Relaxed surfaces of Tl2SiTe4 (P21/c)

Miller indices refer to the conventional cell with roughly a = 12.5 Å, b = 8.4 Å, c = 9.3 Å, beta = 104.3°. A slab's termination, or an adsorbate's site, needn't be the most stable one. Unless it was free, the lattice is the bulk crystal's, which may come from another functional.

A (100) slab (4 Si, 16 Te and 8 Tl atoms), relaxed in r2SCAN+rVV10:
28
Lattice="8.4282 0 0 0 9.3179 0 0 0 24.7817" pbc="T T F"
Te 2.31 3.338 7.178
Te 1.904 7.997 7.178
Te 0.091 4.646 8.128
Te 4.123 9.305 8.128
Tl 7.879 1.029 8.428
Tl 4.763 5.688 8.428
Si 3.172 2.077 9.22
Si 1.043 6.736 9.22
Te 5.397 2.868 10.038
Te 7.245 7.527 10.038
Te 1.479 1.574 10.945
Te 2.735 6.233 10.945
Tl 8.148 4.433 11.775
Tl 4.494 9.092 11.775
Tl 3.934 3.378 13.006
Tl 0.28 8.037 13.006
Te 6.949 1.578 13.837
Te 5.693 6.237 13.837
Te 3.031 0.284 14.744
Te 1.183 4.942 14.744
Si 5.257 1.075 15.562
Si 7.386 5.734 15.562
Tl 0.549 2.123 16.354
Tl 3.665 6.782 16.354
Te 4.305 3.164 16.654
Te 8.337 7.823 16.654
Te 6.525 4.472 17.603
Te 6.118 9.131 17.603

A (100) slab (4 Si, 16 Te and 8 Tl atoms), relaxed in r2SCAN+rVV10:
28
Lattice="8.4282 0 0 0 9.3179 0 0 0 25.3262" pbc="T T F"
Tl 8.421 1.835 7.428
Tl 4.221 6.494 7.428
Te 5.615 0.099 8.152
Te 7.027 4.758 8.152
Te 3.043 3.418 8.868
Te 1.171 8.077 8.868
Si 5.26 4.118 9.747
Si 7.382 8.777 9.747
Tl 3.55 0.648 10.64
Tl 0.664 5.307 10.64
Te 8.333 1.585 10.779
Te 4.31 6.244 10.779
Te 6.091 2.847 11.797
Te 6.551 7.506 11.797
Te 2.337 3.388 13.529
Te 1.877 8.047 13.529
Te 0.096 4.65 14.547
Te 4.118 9.309 14.547
Tl 7.764 0.928 14.686
Tl 4.879 5.587 14.686
Si 3.168 2.117 15.58
Si 1.046 6.776 15.58
Te 5.385 2.816 16.458
Te 7.257 7.475 16.458
Te 1.401 1.477 17.174
Te 2.813 6.136 17.174
Tl 0.007 4.399 17.898
Tl 4.207 9.058 17.898

A (210) slab (12 Si, 48 Te and 24 Tl atoms), relaxed in r2SCAN+rVV10:
84
Lattice="9.3179 0 0 -3.0831 20.7574 0 0 0 31.4337" pbc="T T F"
Te 1.613 18.556 7.421
Tl -2.067 19.191 7.459
Te 5.051 16.571 7.681
Te 0.257 16.211 7.932
Te 4.446 20.686 8.224
Si 3.702 18.414 8.852
Tl 3.408 3.86 9.081
Te 0.417 5.894 9.488
Te 6.251 15.226 9.749
Si -0.967 16.61 10.132
Tl 4.476 0.05 10.282
Tl 2.629 14.86 10.319
Te 6.382 3.238 10.48
Te -1.484 18.972 10.636
Tl 6.957 6.38 11.243
Te 3.175 17.953 11.229
Te 1.593 2.161 11.255
Tl 8.057 0.344 11.468
Si 1.044 4.57 11.451
Te 3.158 5.948 11.704
Tl 7.279 12.315 12.14
Te -0.153 15.245 12.056
Te 1.57 11.593 12.223
Te 4.935 9.61 12.512
Te 0.265 9.222 12.732
Si 5.786 2.883 12.839
Tl 6.019 17.03 12.982
Te 4.441 13.763 13.088
Te 5.007 0.608 13.525
Te -0.272 5.199 13.567
Si 3.646 11.47 13.688
Tl 0.302 18.133 13.711
Te 4.475 4.798 13.896
Te 7.906 2.788 14.239
Tl 2.246 2.122 14.501
Te 6.246 8.35 14.573
Te -2.812 19.925 14.595
Si -0.974 9.737 14.91
Tl 2.582 7.897 15.102
Tl 1.373 13.999 15.068
Te -1.483 12.116 15.36
Te 3.172 17.23 15.371
Te 3.132 11.045 16.063
Te -1.531 16.16 16.073
Tl 3.722 20.378 16.332
Tl 4.93 14.276 16.366
Si -2.041 18.538 16.523
Te -0.202 8.351 16.838
Tl 7.14 5.396 16.933
Te 0.058 19.926 16.86
Te 1.48 4.73 17.195
Te 4.911 2.72 17.538
Tl 6.001 10.143 17.722
Si 2.658 16.805 17.746
Te 0.341 2.319 17.867
Te 4.38 6.909 17.908
Te 1.863 14.513 18.346
Tl 0.285 11.246 18.451
Si 3.6 4.635 18.595
Te 6.038 19.053 18.702
Te 1.368 18.666 18.922
Te 4.734 16.683 19.21
Tl -0.975 15.96 19.294
Te 6.457 13.031 19.378
Te 6.228 1.57 19.73
Si 8.343 2.948 19.983
Tl 1.329 7.174 19.966
Tl 2.43 1.138 20.19
Te 7.794 5.357 20.179
Te 3.128 10.322 20.205
Te 7.787 9.304 20.798
Te 3.005 4.279 20.954
Tl 3.674 13.415 21.115
Tl 4.911 7.468 21.152
Si 7.271 11.666 21.301
Te 0.052 13.049 21.685
Te 8.969 1.624 21.946
Tl 5.978 3.658 22.353
Si 2.602 9.861 22.582
Te 1.857 7.59 23.21
Te 6.047 12.065 23.502
Te 1.253 11.704 23.753
Tl -0.947 9.084 23.975
Te 4.691 9.719 24.013

A (110) slab (8 Si, 32 Te and 16 Tl atoms), relaxed in r2SCAN+rVV10:
56
Lattice="9.3179 0 0 -3.0831 14.7569 0 0 0 28.0407" pbc="T T F"
Te 3.493 0.12 7.444
Tl 3.397 12.817 7.723
Tl 0.979 7.078 7.953
Te 4.669 6.449 8.115
Te -1.826 8.753 8.182
Tl 0.712 1.139 8.95
Te 8.103 4.688 9.039
Te 6.371 12.67 9.247
Te 3.322 4.398 9.389
Te 6.238 0.896 9.519
Si 6.745 6.815 9.523
Si 1.037 14.268 9.733
Tl 4.47 9.567 10.106
Te 1.586 11.927 10.338
Te 1.597 7.949 11.013
Tl -1.276 10.244 11.101
Si 2.117 5.552 11.326
Te 0.005 4.142 11.44
Te 2.804 0.794 11.53
Si 5.783 13.114 11.593
Te 6.22 7.157 11.917
Te 7.566 0.521 11.962
Tl 5.658 3.879 12.072
Te -1.417 13.486 12.946
Te 5.005 11.185 12.983
Tl 2.245 12.953 13.412
Te 2.899 4.876 13.594
Tl -0.237 6.915 13.841
Tl 3.389 8.158 14.2
Te 0.253 10.197 14.447
Tl 0.907 2.12 14.629
Te 4.569 1.586 15.095
Te 7.464 3.887 15.058
Tl 6.812 11.193 15.968
Te 6.25 7.915 16.123
Te 4.904 14.551 16.079
Si 6.687 1.959 16.448
Te 0.348 14.278 16.51
Te 3.146 10.931 16.601
Si 1.035 9.521 16.714
Tl 4.427 4.828 16.939
Te 1.555 7.123 17.028
Te 1.566 3.145 17.702
Tl 7.999 5.506 17.934
Si 2.115 0.804 18.308
Si 5.724 8.258 18.517
Te 6.232 14.177 18.522
Te -0.17 10.675 18.652
Te 6.099 2.403 18.794
Te 4.367 10.385 19.002
Tl 2.439 13.934 19.091
Te 4.977 6.32 19.858
Te -1.517 8.624 19.925
Tl 2.173 7.995 20.087
Tl -0.245 2.256 20.318
Te 2.742 0.196 20.596

A (010) slab (8 Si, 32 Te and 16 Tl atoms), relaxed in r2SCAN+rVV10:
56
Lattice="9.3179 0 0 -3.0831 12.1132 0 0 0 33.6421" pbc="T T F"
Te 3.44 2.001 7.312
Tl 0.685 3.703 7.878
Te 6.186 3.954 8.448
Tl 6.391 0.569 8.715
Si 4.084 2.963 9.471
Te 0.073 1.374 9.995
Te 2.781 5.065 10.165
Te 7.55 5.127 10.589
Te -1.849 9.722 11.337
Te 4.645 1.469 11.367
Si -0.522 3.146 11.596
Tl 0.924 8.101 12.094
Te 1.58 4.254 12.491
Tl 4.41 11.52 12.5
Te 4.612 7.896 12.637
Tl 1.761 0.521 12.888
Tl 5.289 4.131 13.194
Si 6.719 8.955 13.561
Te 8.029 2.416 13.862
Te 1.537 10.678 14.109
Te -1.247 6.916 14.365
Te 3.336 6.931 14.897
Te 6.218 10.62 15.326
Te 3.409 2.4 15.608
Si 2.048 8.951 15.793
Tl 0.624 4.059 16.286
Tl 6.472 0.586 16.587
Te -0.073 7.859 16.675
Te 6.308 4.255 16.967
Tl -0.237 11.527 17.055
Tl 5.611 8.054 17.357
Si 4.187 3.162 17.849
Te 2.826 9.713 18.034
Te 0.017 1.493 18.316
Te 2.899 5.182 18.746
Te 7.482 5.197 19.277
Te 4.697 1.435 19.533
Te -1.794 9.697 19.78
Si -0.485 3.158 20.081
Tl 0.946 7.982 20.448
Tl 4.474 11.592 20.754
Te 1.623 4.218 21.005
Tl 1.825 0.593 21.142
Te 4.655 7.86 21.151
Tl 5.31 4.012 21.548
Si 6.757 8.967 22.046
Te 8.084 2.391 22.306
Te 1.59 10.645 22.275
Te -1.315 6.987 23.053
Te 3.454 7.048 23.478
Te 6.161 10.74 23.647
Si 2.151 9.15 24.171
Tl -0.156 11.545 24.927
Te 0.049 8.159 25.194
Tl 5.549 8.411 25.764
Te 2.795 10.113 26.33
